Relaxed point defects in CuGa5S8 (P-42m)

Each is one defect in a periodic cell, named by the atoms that it adds and removes. Nearby atoms may have rearranged, and its site needn't be the most stable one. Unless it was free, the lattice is the bulk crystal's, which may come from another functional.

Cu in place of one S atom (Cu5Ga20S31, charge -2, atomic moments summing to 0.7 μB), loosely relaxed in r2SCAN+rVV10:
56
Lattice="10.3487 0 0 0 10.3487 0 0 0 10.5816" pbc="T T T"
S 6.568 1.325 1.247
S 3.887 3.859 1.248
S 1.319 1.304 1.309
S 9.021 3.853 1.315
S 1.352 6.492 1.259
S 6.527 6.51 1.311
S 3.871 9.005 1.289
S 9.048 9.005 1.333
Ga 5.223 2.59 2.544
Ga 2.671 0.043 2.601
Ga 7.818 0.028 2.608
Ga 0.087 2.667 2.614
Ga 2.619 5.162 2.573
Ga 7.791 5.193 2.629
Ga 0.075 7.76 2.602
Ga 5.215 7.789 2.617
S 4.055 1.251 3.951
S 1.286 4.003 4.019
S 6.417 3.957 4.048
S 3.951 6.438 4.032
S 9.184 1.289 4.109
S 9.151 6.444 4.065
S 1.272 9.157 4.077
S 6.448 9.166 4.076
Ga 2.337 2.205 5.316
Ga 7.777 2.647 5.35
Ga 2.626 7.782 5.336
Ga 7.832 7.831 5.319
Cu 0.678 0.798 6.159
S 3.815 3.802 6.451
S 1.233 6.422 6.54
S 6.448 6.46 6.515
S 6.439 1.235 6.556
S 9.112 3.961 6.571
S 3.931 9.133 6.56
S 9.213 9.215 6.605
Ga 2.264 0.155 7.832
Ga 0.052 2.247 7.921
Ga 5.078 2.584 7.943
Ga 2.568 5.053 7.948
Ga 5.122 7.764 7.942
Ga 7.773 5.164 7.952
Ga 7.758 0.049 8.103
Ga 0.054 7.746 8.069
S 3.773 1.299 9.23
S 1.249 3.801 9.232
S 6.446 3.858 9.218
S 3.81 6.46 9.231
S 8.976 6.521 9.307
S 6.471 8.98 9.279
S 1.363 8.991 9.366
S 8.864 1.391 9.483
Cu 5.16 0.02 10.54
Cu -0.001 5.15 10.546
Cu 5.204 5.211 10.547
Cu 10.323 10.337 10.535

Cu in place of one S atom (Cu5Ga20S31, charge +2, atomic moments summing to 0.8 μB), loosely relaxed in r2SCAN+rVV10:
56
Lattice="10.3487 0 0 0 10.3487 0 0 0 10.5816" pbc="T T T"
Cu 5.141 5.119 -0.001
Cu 10.286 5.201 0.035
Cu 5.192 10.272 0.039
Cu 2.161 2.191 0.449
Cu 0.359 0.375 0.471
S 8.988 3.807 1.235
S 6.488 1.287 1.299
S 3.77 3.757 1.309
S 1.307 6.477 1.304
S 6.459 6.452 1.319
S 3.814 8.98 1.252
S 9.149 9.135 1.266
Ga 0.132 2.341 2.225
Ga 2.361 0.109 2.274
Ga 7.744 5.128 2.62
Ga 5.142 7.733 2.631
Ga 10.323 7.762 2.625
Ga 7.768 10.302 2.626
Ga 5.154 2.508 2.657
Ga 2.514 5.129 2.659
S 3.793 1.137 3.925
S 1.122 3.774 3.911
S 9.154 1.222 3.951
S 9.099 6.397 4.046
S 1.197 9.163 3.986
S 6.378 3.895 4.075
S 3.873 6.386 4.07
S 6.389 9.11 4.067
Ga 2.513 2.518 5.234
Ga 7.817 2.547 5.27
Ga 2.533 7.811 5.286
Ga 7.76 7.756 5.325
S 3.865 3.881 6.515
S 6.392 6.382 6.54
S 1.199 1.195 6.569
S 6.445 1.21 6.571
S 9.139 3.918 6.568
S 1.204 6.458 6.618
S 3.916 9.127 6.571
S 9.127 9.123 6.569
Ga 10.311 2.53 8.013
Ga 5.157 2.59 7.971
Ga 2.599 5.167 7.998
Ga 7.752 5.159 7.993
Ga 5.159 7.737 7.992
Ga 2.542 10.316 8.019
Ga 10.322 7.816 8.094
Ga 7.801 10.34 8.056
S 6.477 3.821 9.292
S 3.809 6.504 9.327
S 8.951 6.532 9.343
S 6.511 8.985 9.304
S 3.802 1.314 9.361
S 9.085 1.301 9.431
S 1.293 3.807 9.364
S 1.279 9.129 9.436

Cu in place of one Ga atom (Cu5Ga19S32, charge -2), relaxed in r2SCAN+rVV10:
56
Lattice="10.3487 0 0 0 10.3487 0 0 0 10.5816" pbc="T T T"
S 1.313 1.298 1.293
S 6.524 1.322 1.278
S 9.012 3.833 1.279
S 3.872 3.857 1.292
S 1.337 6.504 1.278
S 6.513 6.499 1.313
S 3.845 8.994 1.278
S 9.021 9.005 1.313
Ga 2.656 0.044 2.61
Ga 7.768 0.009 2.604
Ga 5.125 2.515 2.609
Ga 0.069 2.647 2.612
Ga 2.522 5.098 2.612
Ga 7.76 5.138 2.606
Ga 0.035 7.76 2.605
Ga 5.159 7.752 2.604
S 3.934 1.237 4.035
S 9.121 1.252 4.032
S 3.917 6.399 4.032
S 9.113 6.408 4.044
S 1.221 3.948 4.057
S 6.387 3.931 4.053
S 1.24 9.131 4.054
S 6.394 9.125 4.063
Cu 2.587 2.579 5.276
Ga 7.76 2.586 5.287
Ga 2.586 7.761 5.289
Ga 7.759 7.761 5.288
S 1.24 1.228 6.526
S 6.4 1.247 6.537
S 3.943 3.929 6.526
S 9.129 3.917 6.536
S 1.253 6.391 6.536
S 6.409 6.401 6.528
S 3.925 9.121 6.539
S 9.119 9.111 6.529
Ga 7.761 0.021 7.973
Ga 2.526 0.058 7.965
Ga 0.061 2.508 7.962
Ga 5.112 2.643 7.964
Ga 2.662 5.108 7.961
Ga 7.771 5.145 7.972
Ga 0.025 7.748 7.973
Ga 5.148 7.757 7.972
S 3.843 1.326 9.299
S 8.987 1.347 9.307
S 6.512 3.84 9.288
S 1.308 3.862 9.269
S 3.822 6.531 9.306
S 8.998 6.521 9.273
S 1.33 9.006 9.29
S 6.501 9.017 9.255
Cu 5.191 5.186 10.557
Cu 10.34 5.177 10.571
Cu 5.188 10.328 10.576
Cu 10.334 10.328 10.557

Ga in place of one S atom (Cu4Ga21S31, charge +1), loosely relaxed in r2SCAN+rVV10:
56
Lattice="10.3487 0 0 0 10.3487 0 0 0 10.5816" pbc="T T T"
Cu 5.116 5.108 0.002
Cu 10.308 5.197 0.012
Cu 5.201 10.311 0.017
Ga 2.002 2.005 1.029
S 8.849 3.937 1.226
S 3.96 8.825 1.208
S 6.491 1.324 1.305
S 6.439 6.428 1.317
S 1.332 6.479 1.308
S 9.053 9.049 1.318
S 3.75 3.756 1.365
Ga 2.751 10.331 2.299
Ga 0.013 2.751 2.353
Ga 7.786 0.034 2.622
Ga 7.737 5.201 2.649
Ga 0.041 7.779 2.618
Ga 5.226 2.535 2.695
Ga 2.53 5.212 2.711
Ga 5.226 7.732 2.654
S 9.183 1.321 3.945
S 1.3 9.198 3.944
S 3.931 1.194 4.049
S 1.174 3.978 4.104
S 6.386 3.961 4.114
S 3.947 6.405 4.1
S 9.127 6.43 4.059
S 6.417 9.146 4.08
Ga 2.548 2.562 5.256
Ga 7.817 2.587 5.272
Ga 2.575 7.821 5.274
Ga 7.775 7.779 5.309
S 6.422 1.232 6.521
S 3.898 3.905 6.549
S 6.414 6.403 6.538
S 9.151 9.143 6.521
S 1.216 1.208 6.554
S 9.133 3.954 6.567
S 1.24 6.422 6.551
S 3.955 9.124 6.559
Ga 5.168 2.58 7.977
Ga 10.32 2.552 7.985
Ga 2.591 5.151 8.01
Ga 7.752 5.177 8.009
Ga 5.166 7.732 8.001
Ga 10.339 7.754 7.985
Ga 2.58 10.334 7.987
Ga 7.756 10.335 7.968
S 8.938 1.384 9.329
S 6.473 3.831 9.294
S 3.804 6.497 9.328
S 8.988 6.543 9.308
S 1.375 8.976 9.312
S 6.51 9.009 9.273
S 3.815 1.317 9.356
S 1.282 3.8 9.37
Cu 10.117 10.128 10.284

Ga in place of one S atom (Cu4Ga21S31, charge +3), loosely relaxed in r2SCAN+rVV10:
56
Lattice="10.3487 0 0 0 10.3487 0 0 0 10.5816" pbc="T T T"
Ga 2.245 2.263 0.139
Cu 10.259 5.185 0.067
Cu 5.182 10.252 0.079
Cu 0.468 0.508 0.544
S 8.929 3.78 1.216
S 3.801 8.904 1.226
S 6.516 1.292 1.259
S 3.781 3.774 1.251
S 6.47 6.443 1.303
S 1.306 6.511 1.262
S 9.251 9.249 1.273
Ga 10.258 2.372 2.374
Ga 2.5 10.183 2.512
Ga 5.212 2.48 2.61
Ga 7.754 5.122 2.613
Ga 2.457 5.17 2.615
Ga 5.148 7.707 2.619
Ga 10.328 7.743 2.602
Ga 7.736 10.312 2.611
S 3.821 1.161 3.92
S 1.133 3.759 3.883
S 9.104 1.184 4.03
S 3.866 6.343 4.049
S 9.102 6.404 4.03
S 6.39 9.092 4.046
S 6.347 3.909 4.06
S 1.16 9.12 4.075
Ga 2.517 2.527 5.234
Ga 7.769 2.577 5.283
Ga 2.555 7.754 5.306
Ga 7.774 7.766 5.324
S 3.872 3.907 6.494
S 9.129 3.946 6.542
S 6.4 6.392 6.531
S 3.93 9.115 6.549
S 1.207 1.208 6.559
S 6.445 1.21 6.58
S 9.131 9.129 6.6
S 1.197 6.473 6.65
Ga 5.213 2.652 7.918
Ga 10.273 2.538 7.963
Ga 2.648 5.228 7.967
Ga 7.773 5.208 7.998
Ga 5.203 7.758 7.995
Ga 2.547 10.295 7.974
Ga 7.809 10.346 8.092
Ga 10.317 7.843 8.151
S 3.889 1.287 9.3
S 6.511 3.835 9.282
S 1.25 3.897 9.302
S 3.824 6.543 9.327
S 6.511 9.005 9.334
S 9.104 1.34 9.439
S 8.957 6.547 9.381
S 1.308 9.185 9.464
Cu 5.157 5.136 10.543

Ga in place of one S atom (Cu4Ga21S31, charge -1), loosely relaxed in r2SCAN+rVV10:
56
Lattice="10.3487 0 0 0 10.3487 0 0 0 10.5816" pbc="T T T"
S 3.862 3.843 1.222
S 1.321 1.308 1.287
S 6.558 1.325 1.253
S 8.998 3.864 1.284
S 1.337 6.528 1.259
S 6.522 6.517 1.292
S 3.877 9.009 1.286
S 9.049 9.03 1.329
Ga 5.222 2.61 2.52
Ga 2.621 5.189 2.52
Ga 2.653 0.03 2.579
Ga 7.803 0.029 2.61
Ga 0.042 2.648 2.563
Ga 7.782 5.204 2.612
Ga 0.058 7.786 2.61
Ga 5.213 7.782 2.61
S 4.031 1.271 3.942
S 6.394 3.97 4.029
S 1.235 4.054 3.953
S 3.957 6.403 4.007
S 9.161 1.3 4.076
S 9.143 6.453 4.055
S 1.291 9.164 4.089
S 6.434 9.164 4.072
Ga 2.466 2.492 5.135
Ga 7.745 2.637 5.308
Ga 2.634 7.743 5.304
Ga 7.809 7.817 5.313
Ga 1.123 1.108 6.506
S 6.423 1.221 6.526
S 3.868 3.873 6.468
S 9.05 4.011 6.533
S 1.229 6.418 6.533
S 6.432 6.42 6.495
S 4.027 9.032 6.531
S 9.171 9.172 6.604
Ga 5.075 2.538 7.936
Ga 2.486 10.157 7.931
Ga 10.205 2.49 7.96
Ga 2.559 5.094 7.956
Ga 7.712 5.161 7.969
Ga 5.183 7.697 7.972
Ga 7.741 0.026 8.064
Ga 0.009 7.724 8.063
S 3.769 1.252 9.233
S 1.24 3.824 9.243
S 6.423 3.822 9.226
S 3.813 6.466 9.259
S 8.936 6.503 9.306
S 6.48 8.981 9.288
S 8.856 1.381 9.447
S 1.34 8.88 9.426
Cu 10.331 10.345 10.512
Cu 5.172 0.023 10.552
Cu 5.207 5.2 10.557
Cu 10.336 5.179 10.56

Ga in place of one S atom (Cu4Ga21S31, charge -3), loosely relaxed in r2SCAN+rVV10:
56
Lattice="10.3487 0 0 0 10.3487 0 0 0 10.5816" pbc="T T T"
S 6.551 1.329 1.215
S 1.352 6.468 1.207
S 1.298 1.303 1.318
S 3.894 3.855 1.253
S 9.01 3.851 1.289
S 6.507 6.522 1.321
S 3.839 9.041 1.317
S 9.039 8.996 1.282
Ga 0.067 7.728 2.539
Ga 7.759 10.338 2.544
Ga 5.189 2.54 2.553
Ga 0.055 2.66 2.617
Ga 2.577 5.135 2.553
Ga 7.762 5.165 2.612
Ga 5.158 7.776 2.615
Ga 2.637 0.074 2.654
S 3.974 1.309 4.016
S 9.038 1.284 3.974
S 6.381 3.947 4.031
S 1.255 4.014 4.013
S 3.907 6.42 4.016
S 9.115 6.427 4.025
S 1.224 9.089 4.029
S 6.404 9.142 4.051
Ga 7.754 2.636 5.329
Ga 7.736 7.742 5.286
Ga 2.612 7.787 5.341
Ga 2.385 2.418 5.619
Ga 0.777 0.707 6.06
S 9.108 3.965 6.519
S 6.392 6.388 6.514
S 3.977 9.101 6.541
S 6.412 1.26 6.565
S 3.983 3.987 6.57
S 1.253 6.417 6.561
S 9.057 9.063 6.569
Ga 2.364 0.257 7.85
Ga 0.254 2.312 7.809
Ga 7.799 5.162 7.926
Ga 5.156 7.767 7.939
Ga 7.771 0.052 8.049
Ga 5.137 2.629 8.031
Ga 2.625 5.141 8.032
Ga 0.048 7.773 8.05
S 3.87 1.337 9.32
S 8.983 1.384 9.344
S 1.291 3.871 9.266
S 6.543 3.88 9.28
S 3.851 6.547 9.312
S 8.98 6.528 9.287
S 1.383 8.996 9.328
S 6.504 8.993 9.266
Cu 5.214 5.203 10.548
Cu 10.319 5.161 10.541
Cu 10.346 10.328 10.517
Cu 5.188 10.312 10.56

Ga in place of one S atom (Cu4Ga21S31, charge +2, atomic moments summing to 0.7 μB), loosely relaxed in r2SCAN+rVV10:
56
Lattice="10.3487 0 0 0 10.3487 0 0 0 10.5816" pbc="T T T"
Cu 10.276 5.179 0.052
Cu 5.195 10.269 0.064
Ga 2.248 2.165 0.27
Cu 0.464 0.491 0.596
S 8.868 3.862 1.221
S 3.856 8.87 1.204
S 6.511 1.301 1.276
S 3.77 3.766 1.277
S 1.315 6.491 1.278
S 6.45 6.453 1.309
S 9.251 9.242 1.289
Ga 10.24 2.438 2.316
Ga 2.462 10.254 2.291
Ga 5.196 2.472 2.642
Ga 7.718 5.148 2.626
Ga 0.002 7.747 2.611
Ga 5.152 7.721 2.623
Ga 7.752 10.334 2.626
Ga 2.456 5.162 2.66
S 3.78 1.148 3.89
S 1.114 3.82 3.946
S 9.098 1.227 4.031
S 9.09 6.419 4.033
S 1.215 9.136 4.015
S 6.333 3.913 4.083
S 3.889 6.353 4.06
S 6.396 9.103 4.053
Ga 2.511 2.534 5.212
Ga 7.768 2.576 5.288
Ga 2.559 7.769 5.282
Ga 7.771 7.776 5.328
S 3.878 3.892 6.498
S 6.408 6.393 6.543
S 3.939 9.11 6.546
S 1.214 1.207 6.555
S 6.453 1.206 6.59
S 9.124 3.94 6.567
S 1.209 6.446 6.613
S 9.137 9.134 6.582
Ga 5.206 2.632 7.923
Ga 10.295 2.53 7.979
Ga 2.64 5.197 7.968
Ga 7.771 5.199 8.017
Ga 5.194 7.752 8.002
Ga 2.55 10.288 7.97
Ga 10.341 7.819 8.099
Ga 7.823 10.336 8.096
S 3.886 1.283 9.298
S 6.487 3.836 9.288
S 1.276 3.853 9.338
S 3.811 6.526 9.321
S 6.521 8.991 9.329
S 9.113 1.328 9.442
S 8.984 6.545 9.356
S 1.295 9.155 9.415
Cu 5.137 5.135 10.56

Ga in place of one S atom (Cu4Ga21S31, charge -2, atomic moments summing to 0.6 μB), loosely relaxed in r2SCAN+rVV10:
56
Lattice="10.3487 0 0 0 10.3487 0 0 0 10.5816" pbc="T T T"
S 6.553 1.328 1.234
S 3.874 3.85 1.239
S 1.34 6.504 1.235
S 1.307 1.307 1.307
S 9.005 3.862 1.286
S 6.51 6.516 1.299
S 3.865 9.026 1.298
S 9.04 9.014 1.313
Ga 5.213 2.585 2.534
Ga 2.604 5.177 2.533
Ga 2.645 0.045 2.613
Ga 7.778 0.013 2.583
Ga 0.038 2.651 2.595
Ga 7.778 5.195 2.609
Ga 0.069 7.772 2.59
Ga 5.194 7.783 2.61
S 4.011 1.292 3.97
S 9.105 1.281 4.029
S 1.242 4.047 3.977
S 6.393 3.965 4.027
S 3.93 6.424 4.012
S 9.129 6.439 4.043
S 1.249 9.16 4.082
S 6.414 9.153 4.065
Ga 2.439 2.482 5.287
Ga 7.754 2.634 5.312
Ga 2.62 7.781 5.324
Ga 7.768 7.776 5.305
Ga 0.993 0.927 6.313
S 6.417 1.24 6.538
S 3.918 3.924 6.498
S 9.076 3.984 6.534
S 1.24 6.425 6.541
S 6.414 6.389 6.51
S 4.015 9.057 6.55
S 9.12 9.123 6.572
Ga 0.021 2.406 7.902
Ga 2.445 10.32 7.916
Ga 7.758 0.034 8.048
Ga 5.093 2.574 7.968
Ga 2.584 5.11 7.976
Ga 7.754 5.153 7.961
Ga 5.178 7.716 7.966
Ga 0.022 7.751 8.05
S 6.467 3.839 9.249
S 3.82 1.285 9.276
S 1.263 3.849 9.253
S 3.824 6.494 9.279
S 8.956 6.517 9.298
S 6.496 8.985 9.278
S 8.905 1.378 9.407
S 1.352 8.92 9.399
Cu 10.332 10.337 10.524
Cu 5.206 5.197 10.551
Cu 10.33 5.177 10.552
Cu 5.191 10.343 10.555

Ga in place of one Cu atom (Cu3Ga21S32, charge +2), loosely relaxed in r2SCAN+rVV10:
56
Lattice="10.3487 0 0 0 10.3487 0 0 0 10.5816" pbc="T T T"
S 1.343 1.333 1.283
S 6.501 1.34 1.27
S 3.843 3.829 1.277
S 9.007 3.845 1.271
S 1.351 6.49 1.266
S 6.517 6.503 1.277
S 3.855 8.995 1.265
S 9.013 9.005 1.282
Ga 7.709 0.045 2.618
Ga 5.183 2.602 2.593
Ga 10.3 2.636 2.618
Ga 2.607 5.162 2.589
Ga 7.744 5.164 2.593
Ga 0.066 7.707 2.615
Ga 5.182 7.738 2.588
Ga 2.64 10.28 2.616
S 3.93 1.23 4.028
S 9.121 1.225 4.039
S 1.215 3.945 4.048
S 3.938 6.407 4.046
S 9.116 6.417 4.027
S 6.402 9.13 4.048
S 6.391 3.956 4.07
S 1.209 9.137 4.058
Ga 2.585 2.588 5.284
Ga 7.756 2.59 5.288
Ga 2.586 7.762 5.288
Ga 7.761 7.763 5.286
S 1.224 1.216 6.533
S 6.414 1.226 6.541
S 3.943 3.941 6.522
S 9.121 3.932 6.541
S 1.232 6.41 6.543
S 6.407 6.404 6.523
S 3.937 9.116 6.544
S 9.132 9.124 6.534
Ga 2.644 0.053 7.964
Ga 0.051 2.631 7.959
Ga 5.169 2.598 7.985
Ga 2.609 5.173 7.989
Ga 7.749 5.176 7.985
Ga 5.174 7.737 7.99
Ga 10.293 7.702 7.964
Ga 7.716 10.296 7.96
S 3.822 1.372 9.321
S 8.991 1.357 9.318
S 6.511 3.835 9.287
S 1.336 3.855 9.3
S 3.816 6.53 9.314
S 8.975 6.523 9.321
S 1.336 9.01 9.297
S 6.492 9.011 9.3
Cu 5.169 0.003 10.563
Ga 10.344 0.003 10.577
Cu 5.18 5.166 10.56
Cu 10.344 5.176 10.564

Ga in place of one Cu atom (Cu3Ga21S32, charge +1, atomic moments summing to 0.6 μB), loosely relaxed in r2SCAN+rVV10:
56
Lattice="10.3487 0 0 0 10.3487 0 0 0 10.5816" pbc="T T T"
S 1.351 1.317 1.294
S 6.502 1.344 1.273
S 3.839 3.828 1.273
S 9.001 3.845 1.273
S 1.334 6.504 1.272
S 6.517 6.507 1.272
S 3.842 9.013 1.272
S 9.029 8.994 1.294
Ga 7.717 0.041 2.608
Ga 5.183 2.611 2.604
Ga 10.304 2.63 2.608
Ga 2.599 5.173 2.574
Ga 7.735 5.165 2.604
Ga 5.174 7.747 2.574
Ga 0.035 7.687 2.664
Ga 2.66 10.313 2.664
S 9.114 1.232 4.036
S 1.227 3.938 4.036
S 3.934 6.413 4.035
S 6.41 9.118 4.036
S 3.996 1.245 4.07
S 6.38 3.967 4.068
S 9.102 6.352 4.069
S 1.207 9.139 4.057
Ga 2.6 2.582 5.281
Ga 7.745 2.602 5.279
Ga 7.766 7.747 5.282
Ga 2.578 7.77 5.28
S 1.229 1.226 6.527
S 6.389 1.232 6.502
S 3.941 3.946 6.525
S 9.115 3.958 6.502
S 6.401 6.406 6.525
S 9.122 9.119 6.527
S 1.246 6.41 6.55
S 3.937 9.102 6.551
Ga 0.038 2.658 7.949
Ga 7.689 10.308 7.949
Ga 2.632 0.049 7.958
Ga 5.173 2.593 7.972
Ga 2.614 5.173 8.011
Ga 7.754 5.174 7.972
Ga 5.174 7.733 8.01
Ga 10.297 7.714 7.957
S 3.834 1.356 9.309
S 8.985 1.36 9.26
S 1.347 3.847 9.306
S 6.52 3.827 9.278
S 3.828 6.519 9.33
S 8.991 6.512 9.309
S 1.331 9.014 9.306
S 6.5 8.999 9.306
Ga 10.314 0.032 10.577
Cu 0.002 5.167 10.57
Cu 5.194 5.151 10.568
Cu 5.179 10.344 10.57

One interstitial Cu atom (Cu9Ga40S64, charge +1), relaxed in r2SCAN+rVV10:
113
Lattice="-10.3487 -10.3487 0 10.3487 -10.3487 0 0 -10.3487 10.5816" pbc="T T T"
Cu -0.045 -15.476 0.044
Cu -5.124 -10.399 0.048
Cu 0.002 -10.349 0.001
Cu 5.175 -5.176 0.001
S 1.271 -19.432 1.312
S -1.359 -16.86 1.283
S 3.906 -16.798 1.317
S -3.849 -14.191 1.293
S 1.326 -14.176 1.296
S 6.514 -14.18 1.301
S -6.516 -11.707 1.283
S -1.344 -11.686 1.284
S 3.832 -11.684 1.285
S 8.998 -11.696 1.29
S -3.828 -9.019 1.293
S 1.327 -9.018 1.293
S 6.499 -9.018 1.294
S -1.339 -6.513 1.283
S 3.832 -6.513 1.284
S 1.328 -3.847 1.291
Ga -0.036 -18.083 2.614
Ga -2.596 -15.511 2.603
Ga 2.567 -15.483 2.623
Ga -5.169 -12.942 2.605
Ga -0.011 -12.919 2.604
Ga 5.175 -12.92 2.593
Ga -7.734 -10.384 2.619
Ga -2.573 -10.352 2.605
Ga 2.588 -10.343 2.592
Ga 7.754 -10.348 2.592
Ga -5.134 -7.784 2.627
Ga 0 -7.758 2.592
Ga 5.171 -7.755 2.592
Ga -2.573 -5.168 2.592
Ga 2.591 -5.172 2.591
Ga -0.004 -2.594 2.59
S 1.238 -16.759 4.042
S 1.227 -21.928 4.051
S -1.227 -19.47 4.057
S 3.945 -19.466 4.053
S -3.943 -16.752 4.051
S 6.413 -16.745 4.055
S -6.399 -14.298 4.058
S -1.225 -14.293 4.056
S 3.953 -14.288 4.061
S 9.126 -14.295 4.059
S -3.939 -11.579 4.051
S 1.234 -11.575 4.052
S 6.408 -11.576 4.053
S -1.219 -9.118 4.058
S 3.953 -9.122 4.055
S 1.232 -6.402 4.05
Ga -2.587 -18.103 5.293
Ga 2.586 -18.112 5.311
Ga -7.754 -12.933 5.288
Ga -2.588 -12.937 5.294
Ga 2.58 -12.934 5.295
Ga 7.762 -12.937 5.291
Ga -2.588 -7.769 5.291
Ga 2.588 -7.763 5.273
S 1.222 -24.637 6.52
S -1.232 -21.926 6.531
S 3.94 -21.923 6.535
S -3.945 -19.475 6.525
S 1.221 -19.47 6.529
S 6.395 -19.468 6.527
S -6.412 -16.759 6.542
S -1.229 -16.753 6.535
S 3.941 -16.751 6.536
S 9.11 -16.749 6.529
S -3.95 -14.296 6.529
S 1.224 -14.298 6.526
S 6.398 -14.295 6.524
S -1.234 -11.58 6.537
S 3.948 -11.581 6.534
S 1.229 -9.117 6.53
Ga -2.598 -25.865 7.991
Ga 2.61 -25.828 7.959
Ga -5.167 -23.292 7.993
Ga 0.002 -23.271 7.99
Ga 5.187 -23.269 7.981
Ga -2.577 -20.697 7.992
Ga 2.587 -20.691 7.992
Ga 7.748 -20.702 7.981
Ga -5.132 -18.084 7.965
Ga 0.006 -18.104 7.993
Ga 5.175 -18.108 7.992
Ga 10.313 -18.132 7.959
Ga -2.578 -15.512 7.981
Ga 2.582 -15.521 7.993
Ga -0.003 -12.943 7.981
Ga 2.562 -10.382 7.963
S 1.272 -27.142 9.266
S -1.338 -24.528 9.283
S 3.849 -24.523 9.289
S -3.82 -22.046 9.293
S 1.343 -22.033 9.298
S 6.518 -22.036 9.303
S -6.437 -19.433 9.269
S -1.324 -19.365 9.29
S 3.846 -19.364 9.292
S 9.004 -19.366 9.289
S -3.814 -16.861 9.301
S 1.344 -16.863 9.303
S 6.515 -16.861 9.299
S -1.328 -14.191 9.291
S 3.846 -14.194 9.29
S 1.344 -11.704 9.299
Cu -5.125 -15.477 10.539
Cu -0.041 -10.394 10.536
Cu 5.175 -20.697 10.579
Cu -7.753 -18.108 10.574
Cu 0.002 -15.525 10.577
